Relaxed point defects in BaAgSmCaO5 (Pmc21)

Each is one defect in a periodic cell, named by the atoms that it adds and removes. Nearby atoms may have rearranged, and its site needn't be the most stable one. Unless it was free, the lattice is the bulk crystal's, which may come from another functional.

O in place of one Ba atom (Ag8Ba7Ca8O41Sm8, charge -4), loosely relaxed in r2SCAN:
72
Lattice="-5.9019 6.6582 6.6551 -5.9019 6.6582 -6.6551 -5.9019 -6.6582 6.6551" pbc="T T T"
O -7.488 5.735 -4.147
Ag -5.911 4.958 -3.261
O -4.421 4.115 -2.322
O -7.249 3.981 -2.221
Sm -8.929 6.052 -2.118
Ca -2.808 2.845 -1.281
Ca -8.852 9.434 -1.311
Ca -8.909 2.881 -1.135
O -7.309 7.333 -0.999
O -10.302 7.499 -0.904
Ag -5.847 1.665 0.032
O -8.696 5.114 0.022
Ba -5.833 4.934 0.053
Ag -11.836 8.264 0.071
Ba -11.856 11.709 0.072
O -4.262 2.566 0.834
O -10.098 2.548 0.879
O -7.174 2.655 1.103
Sm -8.907 7.194 1.127
O -10.451 9.184 1.119
Sm -2.933 0.516 1.211
Sm -8.863 0.562 1.157
O -13.175 1.897 1.644
Ca -8.862 3.916 2.077
O -4.463 -0.75 2.345
O -10.392 -0.741 2.37
O -7.244 -0.466 2.446
O -7.303 6.043 2.391
O -10.286 6.023 2.518
O -13.244 6.085 2.496
Ag -5.909 -1.616 3.323
O -8.918 1.57 3.339
Ag -11.784 5.005 3.282
O -8.884 8.255 3.301
Ba -11.623 1.663 3.417
Ba -5.856 1.77 3.389
Ag -5.901 5.05 3.365
Ba -11.812 8.344 3.392
O -3.218 1.435 3.486
O -7.513 -2.585 3.9
O -4.41 -2.648 4.124
O -13.247 4.073 4.227
O -7.384 4.111 4.241
O -10.371 4.061 4.286
Sm -8.761 -0.545 4.49
O -4.546 4.179 4.498
Sm -14.789 6.109 4.496
Sm -8.825 6.165 4.483
Ca -8.828 2.849 5.462
O -7.393 0.879 5.609
O -7.389 7.51 5.639
O -10.468 7.206 5.684
O -10.325 0.711 5.777
O -13.31 7.442 5.812
O -16.315 7.155 5.856
Ag -5.829 -4.667 6.465
O -6.908 -3.03 6.594
O -8.98 -1.433 6.634
O -8.765 5.053 6.622
Ag -11.819 1.634 6.656
Ba -11.836 4.942 6.654
O -14.614 5.048 6.695
O -13.31 2.519 7.576
O -10.404 2.608 7.621
O -7.404 2.511 7.699
Sm -8.837 0.558 7.817
Ca -8.307 -2.788 8.369
Ca -14.812 3.818 8.737
Ca -8.889 3.804 8.82
O -10.355 -0.63 9.118
O -8.913 1.582 10.044
Ba -11.833 1.751 9.992

O in place of one Ba atom (Ag8Ba7Ca8O41Sm8, charge -1, atomic moments summing to 0.9 μB), loosely relaxed in r2SCAN:
72
Lattice="-5.9019 6.6582 6.6551 -5.9019 6.6582 -6.6551 -5.9019 -6.6582 6.6551" pbc="T T T"
O -7.38 5.928 -4.272
Ag -5.931 5.011 -3.281
O -8.832 8.237 -3.341
O -4.488 4.074 -2.33
O -7.394 4.163 -2.255
Sm -8.921 6.2 -2.284
Ca -8.929 2.706 -1.294
Ca -2.872 2.88 -1.158
Ca -8.875 9.504 -1.215
O -10.303 7.504 -0.999
O -7.409 7.217 -0.849
O -8.93 4.871 -0.135
Ag -5.917 1.639 0.031
Ba -5.817 4.924 0.025
Ag -11.818 8.256 0.024
O -10.028 5.112 0.659
O -7.383 2.549 0.971
O -4.483 2.571 1.005
O -10.407 9.23 1.018
Sm -8.862 0.491 1.145
Sm -2.967 0.542 1.111
O -10.342 2.342 1.091
Sm -8.956 7.315 1.227
Ca -8.902 3.643 2.283
O -7.478 5.858 2.299
O -10.366 -0.77 2.385
O -7.333 -0.636 2.42
O -4.494 -0.611 2.403
O -13.343 6.021 2.501
O -10.442 6.32 2.713
Ba -11.811 1.703 3.316
Ag -11.828 5.048 3.282
Ag -5.968 5.033 3.3
O -8.773 8.303 3.29
Ag -5.906 -1.621 3.356
O -8.873 1.558 3.358
Ba -5.917 1.734 3.367
Ba -11.887 8.414 3.393
O -7.404 -2.612 4.139
O -4.392 -2.615 4.122
O -13.25 4.013 4.203
O -10.353 4.082 4.197
O -7.372 4.086 4.301
O -4.491 4.148 4.267
Sm -14.789 6.108 4.449
Sm -8.807 -0.563 4.504
Sm -8.871 6.138 4.479
Ca -8.888 2.821 5.485
O -7.342 7.391 5.648
O -10.416 0.643 5.693
O -7.413 0.808 5.675
O -13.256 7.331 5.723
O -16.271 7.388 5.657
O -10.344 7.381 5.754
Ag -5.908 -4.993 6.646
Ag -11.851 1.598 6.639
Ba -11.83 4.929 6.637
O -14.77 5.056 6.62
O -8.878 5.064 6.643
O -8.988 -1.59 6.661
Ba -5.923 4.927 6.674
O -13.291 2.593 7.545
O -10.382 2.564 7.534
O -7.395 -4.226 7.66
O -7.356 2.53 7.653
Sm -8.825 0.498 7.769
Ca -8.762 -2.809 8.736
Ca -14.77 3.843 8.816
Ca -8.891 3.806 8.774
O -10.446 -0.613 9.04
O -8.866 1.6 9.961
Ba -11.816 1.76 9.973

O in place of one Ba atom (Ag8Ba7Ca8O41Sm8, charge -3, atomic moments summing to 0.9 μB), relaxed in r2SCAN:
72
Lattice="-5.9019 6.6582 6.6551 -5.9019 6.6582 -6.6551 -5.9019 -6.6582 6.6551" pbc="T T T"
O -7.452 5.78 -4.204
Ag -5.908 4.975 -3.284
O -7.279 4.016 -2.266
O -4.432 4.116 -2.335
Sm -8.907 6.059 -2.132
Ca -2.843 2.857 -1.256
Ca -8.832 9.436 -1.309
Ca -8.898 2.876 -1.144
O -7.3 7.355 -1.017
O -10.287 7.493 -0.927
Ag -5.865 1.661 0.021
Ba -5.849 4.943 0.033
O -8.693 5.113 0.012
Ag -11.815 8.261 0.051
Ba -11.834 11.653 0.058
O -4.312 2.576 0.843
O -10.159 2.513 0.894
O -7.213 2.643 1.064
Sm -8.896 7.19 1.126
O -10.431 9.169 1.104
Sm -8.845 0.536 1.151
Sm -2.975 0.49 1.175
O -13.281 2.041 1.702
Ca -8.874 3.911 2.06
O -10.378 -0.726 2.378
O -4.463 -0.739 2.362
O -7.254 -0.506 2.444
O -7.295 6.045 2.394
O -10.281 6.025 2.51
O -13.249 6.095 2.497
Ag -5.903 -1.622 3.336
O -8.891 1.585 3.318
Ag -11.786 5.011 3.27
O -8.861 8.249 3.331
O -3.139 1.46 3.422
Ba -11.579 1.674 3.421
Ba -5.862 1.765 3.37
Ag -5.888 5.048 3.353
Ba -11.811 8.349 3.38
O -7.482 -2.594 3.968
O -4.407 -2.647 4.137
O -13.244 4.104 4.245
O -7.368 4.123 4.244
O -10.362 4.069 4.267
Sm -8.759 -0.544 4.492
O -4.52 4.159 4.453
Sm -14.779 6.112 4.486
Sm -8.827 6.157 4.476
Ca -8.818 2.856 5.452
O -7.37 0.889 5.594
O -10.314 0.746 5.745
O -10.451 7.211 5.716
O -7.402 7.505 5.741
O -16.328 7.153 5.837
O -13.305 7.428 5.792
Ag -5.84 -4.76 6.522
O -8.986 -1.427 6.622
O -8.778 5.043 6.617
O -6.967 -3.144 6.746
Ag -11.808 1.635 6.656
Ba -11.836 4.932 6.651
O -14.632 5.042 6.697
O -13.294 2.512 7.594
O -10.395 2.592 7.64
O -7.371 2.508 7.685
Sm -8.832 0.568 7.807
Ca -8.478 -2.719 8.459
Ca -14.793 3.807 8.76
Ca -8.874 3.804 8.823
O -10.331 -0.661 9.093
O -8.906 1.588 10.042
Ba -11.824 1.754 9.991

O in place of one Ca atom (Ag8Ba8Ca7O41Sm8, charge -2), loosely relaxed in r2SCAN:
72
Lattice="-5.9019 6.6582 6.6551 -5.9019 6.6582 -6.6551 -5.9019 -6.6582 6.6551" pbc="T T T"
O -7.285 6.042 -4.271
Ag -5.909 5.034 -3.285
O -7.422 4.103 -2.455
Sm -8.847 6.177 -2.267
O -4.539 4.095 -2.231
Ca -8.864 2.739 -1.2
Ca -2.962 2.75 -1.232
Ca -8.837 9.433 -1.183
O -10.32 7.278 -0.883
O -7.352 7.295 -0.876
O -8.571 4.866 -0.297
Ag -5.876 1.579 0.013
Ag -11.779 8.246 0.025
Ba -11.849 4.84 0.082
Ba -5.916 4.879 0.125
Ba -11.781 11.561 0.05
O -10.378 2.408 0.946
O -9.382 5.056 0.926
O -10.353 9.25 0.934
O -7.314 2.437 1.002
O -4.471 2.528 1.005
Sm -2.944 0.522 1.112
Sm -8.841 0.611 1.234
Sm -8.871 7.226 1.287
O -10.306 -0.772 2.429
O -7.343 -0.73 2.401
O -4.452 -0.71 2.382
O -13.248 5.937 2.387
O -7.219 6.206 2.552
O -10.48 6.34 2.755
O -2.968 1.583 3.332
Ba -11.668 1.792 3.315
Ba -6.011 1.771 3.339
O -8.833 8.384 3.298
Ag -5.891 -1.638 3.369
Ag -5.878 5.034 3.397
Ag -11.812 5.053 3.406
Ba -11.846 8.436 3.384
O -8.858 1.424 3.46
O -13.275 4.015 4.242
O -7.324 -2.576 4.338
O -4.442 -2.537 4.336
O -4.437 4.036 4.297
Sm -8.844 5.99 4.444
Sm -8.857 -0.622 4.539
O -10.455 4.124 4.501
O -7.241 4.123 4.489
Sm -14.746 6.072 4.502
Ca -8.848 2.802 5.407
O -16.308 7.293 5.634
O -13.218 7.339 5.66
O -10.277 7.343 5.733
O -7.425 7.352 5.677
O -10.366 0.595 5.797
O -7.315 0.599 5.775
Ag -5.927 -5.108 6.642
O -8.838 -1.639 6.708
Ag -11.803 1.621 6.667
Ba -11.798 4.923 6.707
O -8.826 5.043 6.71
O -14.741 5.089 6.658
O -7.33 -4.147 7.642
O -10.349 2.548 7.623
O -7.332 2.527 7.621
O -13.232 2.628 7.566
Sm -8.848 0.509 7.82
Ca -14.735 3.869 8.749
Ca -8.846 -2.893 8.826
Ca -8.848 3.801 8.781
O -10.33 -0.754 9.045
O -8.862 1.572 9.982
Ba -11.803 1.738 10.01

O in place of one Ca atom (Ag8Ba8Ca7O41Sm8, charge -4), loosely relaxed in r2SCAN:
72
Lattice="-5.9019 6.6582 6.6551 -5.9019 6.6582 -6.6551 -5.9019 -6.6582 6.6551" pbc="T T T"
O -7.305 6.027 -4.277
Ag -5.899 5.023 -3.295
O -7.392 4.099 -2.397
O -4.517 4.06 -2.255
Sm -8.854 6.185 -2.269
Ca -2.942 2.677 -1.265
Ca -8.873 9.496 -1.198
O -7.294 7.476 -1.106
Ca -8.854 2.936 -1.048
O -10.372 7.426 -1
O -8.788 5.292 -0.195
Ag -5.841 1.57 -0.051
Ag -11.76 1.632 0.049
Ba -11.74 4.879 0.1
Ba -6.054 4.874 0.104
O -7.274 2.523 0.905
O -10.379 9.268 0.922
Sm -2.909 0.525 1.026
O -4.431 2.535 0.959
Sm -8.827 0.637 1.248
O -9.991 2.824 1.169
Sm -8.883 7.167 1.152
O -9.056 3.594 1.974
O -7.344 -0.791 2.294
O -10.305 -0.778 2.392
O -4.455 -0.653 2.38
O -13.271 5.944 2.359
O -10.512 6.205 2.44
O -7.265 6.158 2.434
O -2.98 1.624 3.309
Ba -11.836 1.797 3.287
Ba -5.919 1.763 3.275
O -14.708 8.256 3.336
O -8.872 8.336 3.257
Ag -5.899 -1.638 3.351
Ag -11.836 5.044 3.363
Ag -5.913 5.045 3.363
Ba -11.831 8.388 3.354
O -8.781 1.318 3.474
O -13.28 4.048 4.248
O -4.431 -2.55 4.319
O -4.47 4.075 4.268
Sm -8.874 5.956 4.348
O -7.344 -2.558 4.372
O -10.522 4.125 4.519
O -7.244 4.105 4.47
Sm -14.754 6.155 4.522
Sm -8.869 -0.661 4.56
Ca -8.872 2.753 5.262
O -13.124 7.195 5.642
O -7.502 7.21 5.592
O -10.248 7.279 5.652
O -7.33 0.584 5.804
O -10.327 0.739 5.756
O -16.025 7.475 5.813
O -14.776 5.045 6.641
O -8.926 -1.562 6.721
Ag -11.813 1.646 6.672
Ag -5.915 1.648 6.652
Ba -11.8 4.936 6.698
O -8.872 4.976 6.723
Ba -5.945 4.994 6.68
O -13.3 2.54 7.587
O -7.371 -4.047 7.682
O -7.35 2.537 7.658
Sm -8.874 0.549 7.823
O -10.441 2.501 7.791
Ca -14.766 3.862 8.724
Ca -8.867 -2.832 8.773
Ca -8.875 3.796 8.807
O -10.383 -0.64 9.092
Ba -11.85 1.715 10.099

O in place of one Ca atom (Ag8Ba8Ca7O41Sm8, charge -1, atomic moments summing to 0.9 μB), loosely relaxed in r2SCAN:
72
Lattice="-5.9019 6.6582 6.6551 -5.9019 6.6582 -6.6551 -5.9019 -6.6582 6.6551" pbc="T T T"
O -7.302 6.038 -4.27
Ag -5.916 5.041 -3.286
O -7.421 4.125 -2.412
O -4.522 4.097 -2.268
Sm -8.839 6.217 -2.274
Ca -8.864 2.66 -1.266
Ca -2.959 2.756 -1.227
Ca -8.842 9.466 -1.158
O -10.303 7.188 -0.78
O -7.378 7.286 -0.846
O -8.565 4.751 -0.199
Ag -5.886 1.587 0.001
Ag -11.771 8.237 0.036
Ba -11.792 11.58 0.044
Ba -5.799 4.883 0.105
O -10.371 2.43 0.93
O -9.255 4.951 0.941
O -10.344 9.271 0.924
O -7.323 2.462 0.98
O -4.467 2.522 0.991
Sm -2.95 0.514 1.09
Sm -8.841 0.622 1.229
Sm -8.856 7.319 1.322
O -10.322 -0.747 2.426
O -7.329 -0.732 2.413
O -4.435 -0.727 2.394
O -13.264 5.933 2.393
O -7.255 6.159 2.496
O -10.479 6.285 2.657
Ba -11.648 1.79 3.316
Ba -6.047 1.783 3.329
O -8.827 8.408 3.29
Ag -5.875 -1.63 3.396
O -2.998 1.567 3.356
Ag -5.892 5.038 3.384
Ag -11.82 5.054 3.4
Ba -11.835 8.421 3.381
O -8.849 1.434 3.456
O -13.271 4.015 4.244
O -4.444 4.044 4.282
O -7.312 -2.554 4.367
O -4.426 -2.511 4.396
Sm -8.856 5.979 4.437
Sm -8.854 -0.601 4.524
O -10.453 4.129 4.474
O -7.255 4.124 4.463
Sm -14.751 6.062 4.494
Ca -8.852 2.811 5.422
O -16.3 7.301 5.634
O -13.231 7.334 5.662
O -10.297 7.343 5.705
O -7.417 7.349 5.667
O -10.377 0.609 5.788
O -7.308 0.589 5.786
Ag -5.924 -5.099 6.638
O -8.853 -1.65 6.703
Ag -11.813 1.616 6.678
Ba -11.802 4.933 6.71
O -8.839 5.048 6.695
O -14.741 5.092 6.654
Ba -6.02 -1.803 6.756
O -7.336 -4.155 7.646
O -7.334 2.547 7.589
O -13.239 2.619 7.592
O -10.354 2.552 7.611
Sm -8.848 0.526 7.827
Ca -8.853 -2.909 8.845
Ca -8.844 3.824 8.778
Ca -14.743 3.907 8.766
O -10.344 -0.736 9.043
O -8.863 1.576 9.96
Ba -11.803 1.734 10.018

O in place of one Ca atom (Ag8Ba8Ca7O41Sm8, charge -3, atomic moments summing to 0.9 μB), loosely relaxed in r2SCAN:
72
Lattice="-5.9019 6.6582 6.6551 -5.9019 6.6582 -6.6551 -5.9019 -6.6582 6.6551" pbc="T T T"
O -7.31 6.005 -4.275
Ag -5.898 5.03 -3.302
O -7.37 4.113 -2.395
O -4.5 4.073 -2.302
Sm -8.858 6.18 -2.238
Ca -2.931 2.7 -1.249
Ca -8.876 9.491 -1.186
Ca -8.837 2.917 -1.093
O -7.294 7.441 -1.079
O -10.369 7.392 -0.967
O -10.065 0.855 -0.822
Ag -5.829 1.546 -0.067
O -8.767 5.232 -0.144
Ag -11.734 1.625 0.064
Ba -11.826 4.899 0.095
Ba -6.046 4.877 0.091
O -7.289 2.437 0.829
O -10.381 9.272 0.917
Sm -2.907 0.522 1.045
O -4.48 2.539 0.954
Sm -8.805 0.587 1.215
O -9.995 2.937 1.239
Sm -8.888 7.157 1.156
O -9.116 3.729 1.975
O -7.343 -0.789 2.36
O -10.326 -0.739 2.408
O -4.473 -0.684 2.38
O -13.28 5.934 2.358
O -7.268 6.129 2.429
O -10.52 6.214 2.452
O -2.993 1.601 3.309
Ba -11.843 1.788 3.316
Ba -5.966 1.758 3.284
O -14.694 8.263 3.344
O -8.863 8.331 3.262
Ba -11.822 8.397 3.336
Ag -5.891 -1.641 3.362
O -8.795 1.387 3.43
Ag -11.842 5.047 3.366
Ag -5.907 5.037 3.356
O -4.437 -2.538 4.322
O -13.286 4.048 4.251
O -4.462 4.086 4.278
O -7.32 -2.562 4.361
O -7.254 4.095 4.436
Sm -8.87 5.964 4.353
Sm -8.868 -0.625 4.538
O -10.513 4.116 4.496
Sm -14.74 6.151 4.512
Ca -8.87 2.768 5.32
O -13.053 7.155 5.61
O -7.487 7.202 5.592
O -10.24 7.318 5.678
O -7.332 0.614 5.771
O -10.325 0.738 5.753
Ag -5.913 1.647 6.649
O -8.897 -1.571 6.694
Ag -11.814 1.635 6.676
Ba -11.796 4.909 6.703
O -8.879 4.984 6.713
Ba -5.961 4.977 6.674
O -14.763 5.067 6.661
O -13.302 2.536 7.582
O -7.359 2.549 7.626
O -7.39 -4.069 7.667
Sm -8.874 0.547 7.822
O -10.438 2.505 7.778
Ca -14.768 3.841 8.749
Ca -8.882 -2.845 8.784
Ca -8.872 3.805 8.802
O -10.373 -0.654 9.086
Ba -11.865 1.706 10.087

O in place of one Sm atom (Ag8Ba8Ca8O41Sm7, charge -1), loosely relaxed in r2SCAN:
72
Lattice="-5.9019 6.6582 6.6551 -5.9019 6.6582 -6.6551 -5.9019 -6.6582 6.6551" pbc="T T T"
O -7.287 6.028 -4.197
Ag -5.858 5.003 -3.329
O -7.32 4.055 -2.408
O -4.407 4.079 -2.386
Sm -8.84 6.147 -2.227
Ca -8.869 9.47 -1.164
Ca -8.861 2.911 -1.104
Ca -2.875 2.992 -1.012
O -10.337 7.35 -0.951
O -7.382 7.406 -0.945
Ag -5.841 1.673 -0.08
O -8.795 5.088 -0.118
Ba -11.784 4.926 -0.015
Ba -5.91 4.944 0.004
Ag -11.786 8.28 0.002
Ag -11.726 1.673 0.084
O -7.332 2.525 0.9
O -4.419 2.576 0.944
O -10.224 2.624 0.965
O -10.335 9.178 0.998
Sm -2.851 0.449 1.112
Sm -8.829 0.57 1.143
Sm -8.871 7.034 1.14
O -10.476 5.8 2.1
O -7.249 5.882 2.2
O -10.325 -0.686 2.388
O -7.336 -0.688 2.39
O -4.466 -0.659 2.441
Ca -8.855 3.892 2.388
O -13.267 6.005 2.431
Ag -5.911 -1.685 3.307
O -8.825 1.55 3.319
O -2.94 1.608 3.312
Ba -5.879 1.684 3.326
Ag -11.812 4.985 3.3
Ag -5.891 4.979 3.313
Ba -11.956 8.379 3.263
Ba -11.776 1.714 3.383
O -14.739 8.243 3.353
O -9.166 8.055 3.582
O -7.383 -2.66 4.183
O -10.475 3.893 4.242
O -7.213 3.851 4.222
O -4.468 -2.605 4.273
O -13.256 4.114 4.332
O -4.425 4.119 4.314
O -9.786 7.014 4.367
Sm -8.848 -0.492 4.454
Sm -14.743 6.118 4.493
Ca -8.85 3.042 5.537
O -7.303 0.613 5.737
O -10.404 0.672 5.742
O -13.112 7.247 5.676
O -10.035 7.552 5.723
O -16.209 7.354 5.771
O -7.258 7.346 5.869
Ba -11.703 4.91 6.615
Ba -6.065 4.966 6.577
O -8.852 -1.584 6.663
Ag -11.845 1.608 6.735
O -14.682 5.059 6.669
O -8.868 4.96 6.904
O -7.356 2.533 7.602
O -7.274 -4.007 7.651
O -10.399 2.521 7.686
Sm -8.871 0.509 7.778
O -13.293 2.432 7.814
Ca -14.776 3.958 8.674
Ca -8.828 -2.883 8.886
Ca -8.894 3.747 8.889
O -10.359 -0.639 9.097
Ba -11.821 1.611 10.096

O in place of one Sm atom (Ag8Ba8Ca8O41Sm7, charge -3), loosely relaxed in r2SCAN:
72
Lattice="-5.9019 6.6582 6.6551 -5.9019 6.6582 -6.6551 -5.9019 -6.6582 6.6551" pbc="T T T"
O -7.318 5.985 -4.262
Ag -5.897 4.988 -3.328
O -7.357 4.077 -2.389
Sm -8.852 6.123 -2.264
O -4.482 4.194 -2.23
Ca -8.854 9.467 -1.151
Ca -8.854 2.858 -1.129
O -7.35 7.35 -0.977
O -10.352 7.354 -0.973
Ca -2.954 2.949 -0.944
O -8.853 5.048 -0.16
Ba -5.909 4.908 -0.003
Ag -11.788 8.26 0.044
Ag -11.783 1.654 0.085
Ag -5.924 1.655 0.085
Sm -2.95 0.417 1.026
O -10.283 2.577 0.994
O -7.422 2.577 0.995
O -4.488 2.63 1.018
O -10.326 9.117 1.045
Sm -8.854 6.986 1.066
Sm -8.852 0.573 1.163
O -10.48 5.729 2.099
O -7.228 5.73 2.101
O -10.346 -0.73 2.38
O -7.356 -0.729 2.375
O -4.483 -0.676 2.396
Ca -8.852 3.867 2.38
O -13.243 6.011 2.475
Ag -5.908 -1.67 3.328
O -2.951 1.59 3.322
Ag -11.818 4.931 3.304
Ag -5.89 4.935 3.307
O -8.847 7.462 3.324
O -8.854 1.51 3.354
Ba -11.803 1.667 3.366
Ba -5.906 1.666 3.367
O -14.753 8.231 3.373
Ba -11.473 8.214 3.445
O -8.862 8.918 3.529
O -10.485 3.825 4.239
O -7.22 3.822 4.239
O -4.449 -2.581 4.27
O -13.272 4.093 4.339
O -4.434 4.092 4.337
O -7.327 -2.463 4.421
Sm -8.853 -0.527 4.501
Sm -14.755 6.146 4.504
Ca -8.854 2.967 5.543
O -10.373 0.646 5.768
O -7.326 0.632 5.769
O -16.28 7.314 5.784
O -13.23 7.318 5.781
O -10.374 7.369 5.843
O -7.333 7.369 5.842
Ba -11.616 4.956 6.588
Ba -6.091 4.954 6.588
O -14.756 5.056 6.638
Ba -5.898 -1.753 6.651
O -8.857 -1.588 6.748
Ag -11.822 1.603 6.698
O -8.854 4.91 6.879
O -10.377 2.545 7.628
O -7.338 2.542 7.621
O -7.318 -4.027 7.67
O -13.291 2.452 7.696
Sm -8.853 0.522 7.851
Ca -14.754 3.977 8.63
Ca -8.853 -2.9 8.917
Ca -8.857 3.675 8.927
O -10.367 -0.641 9.135
Ba -12.14 1.556 10.099

O in place of one Sm atom (Ag8Ba8Ca8O41Sm7, charge -2, atomic moments summing to 0.9 μB), loosely relaxed in r2SCAN:
72
Lattice="-5.9019 6.6582 6.6551 -5.9019 6.6582 -6.6551 -5.9019 -6.6582 6.6551" pbc="T T T"
O -7.324 5.97 -4.248
Ag -5.885 4.982 -3.335
O -7.332 4.034 -2.402
O -4.441 4.104 -2.327
Sm -8.852 6.136 -2.271
Ca -8.853 2.877 -1.097
Ca -8.854 9.462 -1.144
O -10.352 7.362 -0.974
O -7.35 7.359 -0.976
Ca -2.952 2.938 -0.935
O -8.857 5.076 -0.159
Ba -5.898 4.912 0
Ag -11.783 8.261 0.048
Ag -11.784 1.663 0.079
Ag -5.923 1.663 0.078
Sm -2.95 0.402 0.996
O -10.288 2.604 0.993
O -7.419 2.602 0.993
O -4.481 2.628 1.008
Sm -8.853 6.995 1.058
O -10.322 9.105 1.066
Sm -8.854 0.587 1.167
O -10.482 5.82 2.14
O -7.226 5.808 2.132
O -10.348 -0.71 2.386
O -7.359 -0.711 2.388
O -4.481 -0.689 2.409
Ca -8.852 3.89 2.39
O -13.254 6.017 2.48
Ag -5.92 -1.677 3.322
O -2.953 1.58 3.316
Ag -11.811 4.958 3.31
Ag -5.897 4.956 3.308
O -8.853 1.517 3.354
Ba -11.81 1.682 3.361
Ba -5.897 1.682 3.36
O -8.837 7.357 3.44
O -14.755 8.236 3.384
Ba -11.813 8.278 3.42
O -8.869 8.701 3.563
O -10.478 3.86 4.24
O -7.227 3.856 4.239
O -7.362 -2.56 4.327
O -4.472 -2.625 4.253
O -13.267 4.092 4.332
O -4.438 4.094 4.331
Sm -8.854 -0.525 4.482
Sm -14.755 6.112 4.53
Ca -8.853 2.958 5.517
O -10.373 0.664 5.757
O -7.33 0.655 5.754
O -16.272 7.339 5.767
O -13.239 7.34 5.766
O -10.386 7.376 5.824
O -7.321 7.378 5.824
Ba -11.618 4.967 6.579
Ba -6.09 4.967 6.58
Ba -5.905 -1.745 6.658
O -8.855 -1.582 6.721
Ag -11.827 1.603 6.707
O -14.755 5.046 6.656
O -8.855 4.905 6.872
O -7.323 -4.029 7.663
O -13.293 2.441 7.724
O -10.391 2.507 7.69
O -7.321 2.505 7.683
Sm -8.854 0.506 7.825
Ca -14.756 3.952 8.662
Ca -8.853 -2.909 8.922
Ca -8.854 3.717 8.9
O -10.357 -0.638 9.136
Ba -11.798 1.62 10.077

Ag in place of one O atom (Ag9Ba8Ca8O39Sm8, charge +1), loosely relaxed in r2SCAN:
72
Lattice="-5.9019 6.6582 6.6551 -5.9019 6.6582 -6.6551 -5.9019 -6.6582 6.6551" pbc="T T T"
O -7.457 5.871 -4.287
Ag -5.94 4.988 -3.348
O -7.359 4.05 -2.363
O -4.454 4.114 -2.396
Sm -8.952 6.087 -2.164
Ca -8.877 2.761 -1.239
Ca -2.956 2.854 -1.162
Ca -8.886 9.546 -1.131
O -10.411 7.345 -0.911
O -7.425 7.43 -0.947
O -8.834 5.157 -0.09
Ag -5.894 1.637 -0.028
Ag -11.783 1.669 0.024
Ba -5.815 4.952 -0.041
Ba -11.664 11.664 0.033
Ba -11.881 4.949 0.102
Ag -11.793 8.318 0.069
O -7.325 2.528 0.944
O -4.458 2.568 0.922
O -10.32 2.616 0.974
O -10.311 9.238 0.963
Sm -3.049 0.473 1.071
Sm -8.832 7.279 1.138
Sm -8.873 0.554 1.16
Ca -8.639 4.092 1.758
O -7.27 6.015 2.301
O -7.387 -0.696 2.414
O -4.519 -0.713 2.369
O -10.423 -0.637 2.394
O -13.277 6.049 2.415
O -10.17 5.854 2.494
Ba -12.365 1.521 3.291
O -3.079 1.551 3.292
Ag -5.902 5.037 3.335
O -8.776 8.281 3.313
Ag -5.939 -1.635 3.357
O -8.704 1.553 3.394
Ba -5.909 1.742 3.35
Ag -11.718 4.932 3.407
Ba -11.829 8.321 3.361
Ag -10.061 3.064 3.742
O -4.481 -2.574 4.288
O -13.239 4.013 4.335
O -4.488 4.114 4.33
O -7.39 4.164 4.286
O -7.364 -2.528 4.351
Sm -14.714 6.108 4.447
Sm -8.782 6.212 4.416
Sm -8.877 -0.516 4.509
O -13.247 7.328 5.718
O -10.34 7.382 5.668
O -10.436 0.561 5.762
O -7.376 0.713 5.844
O -7.3 7.31 5.757
O -16.23 7.37 5.752
Ca -8.549 2.979 5.874
Ag -11.808 1.663 6.625
O -9.011 5.063 6.553
O -8.862 -1.618 6.662
Ba -11.907 4.94 6.708
O -14.787 5.096 6.678
O -7.397 -4.12 7.602
O -13.221 2.629 7.615
O -10.322 2.554 7.58
O -7.276 2.637 7.74
Sm -8.867 0.506 7.839
Ca -8.887 -2.806 8.772
Ca -14.751 3.834 8.862
Ca -8.894 3.791 8.915
O -10.339 -0.736 9.046
O -8.915 1.607 10.011
Ba -11.785 1.738 9.988

Ag in place of one O atom (Ag9Ba8Ca8O39Sm8, charge +3), loosely relaxed in r2SCAN:
72
Lattice="-5.9019 6.6582 6.6551 -5.9019 6.6582 -6.6551 -5.9019 -6.6582 6.6551" pbc="T T T"
O -7.332 6.03 -4.284
Ag -5.919 5.051 -3.317
O -8.867 8.3 -3.289
O -4.484 4.091 -2.394
Sm -8.812 6.293 -2.35
O -7.394 4.201 -2.3
Ca -8.775 2.58 -1.455
Ca -3.015 2.783 -1.255
Ca -8.826 9.581 -1.123
O -7.396 7.195 -0.767
O -10.294 7.077 -0.734
Ag -5.928 1.648 -0.011
Ag -11.767 1.677 0.002
Ba -5.75 4.922 0.028
Ag -11.766 8.212 0.026
Ba -11.777 11.593 0.005
Ag -9.517 4.763 0.127
O -7.413 2.627 0.871
O -10.305 2.667 0.942
O -10.329 9.242 0.919
O -4.499 2.514 1.013
Sm -8.833 0.525 1.097
Sm -2.945 0.543 1.078
Sm -8.814 7.41 1.307
O -10.255 5.792 2.188
O -7.402 5.872 2.331
O -10.353 -0.692 2.374
O -7.289 -0.71 2.372
O -4.404 -0.724 2.422
O -13.236 5.993 2.397
Ca -8.768 3.562 2.505
O -8.828 1.525 3.337
Ba -11.785 1.742 3.337
Ag -11.749 5.004 3.27
Ag -5.919 5.007 3.324
Ba -11.8 8.394 3.314
Ag -5.865 -1.622 3.419
Ba -5.888 1.69 3.361
O -8.891 8.239 3.369
O -7.391 -2.544 4.277
O -7.323 4.048 4.324
O -13.201 4.119 4.279
O -10.32 4.092 4.287
O -4.443 4.096 4.265
Sm -8.901 -0.511 4.439
Sm -14.739 6.069 4.444
Sm -8.831 6.086 4.497
O -4.41 -2.439 4.56
Ca -8.839 2.846 5.587
O -13.238 7.35 5.65
O -10.394 0.689 5.712
O -7.299 7.348 5.706
O -16.214 7.387 5.709
O -10.356 7.356 5.721
O -7.36 0.642 5.756
O -14.74 5.08 6.632
O -8.836 5.078 6.646
Ba -6.457 -1.752 6.69
O -8.979 -1.608 6.674
Ag -11.825 1.617 6.684
Ba -11.789 4.942 6.671
O -7.37 -4.135 7.628
O -13.233 2.611 7.644
O -10.355 2.586 7.575
O -7.311 2.572 7.565
Sm -8.898 0.562 7.814
Ca -8.82 3.882 8.725
Ca -14.743 3.933 8.78
Ca -8.916 -2.914 8.869
O -10.399 -0.639 9.08
O -8.859 1.606 9.898
Ba -11.781 1.741 10.021
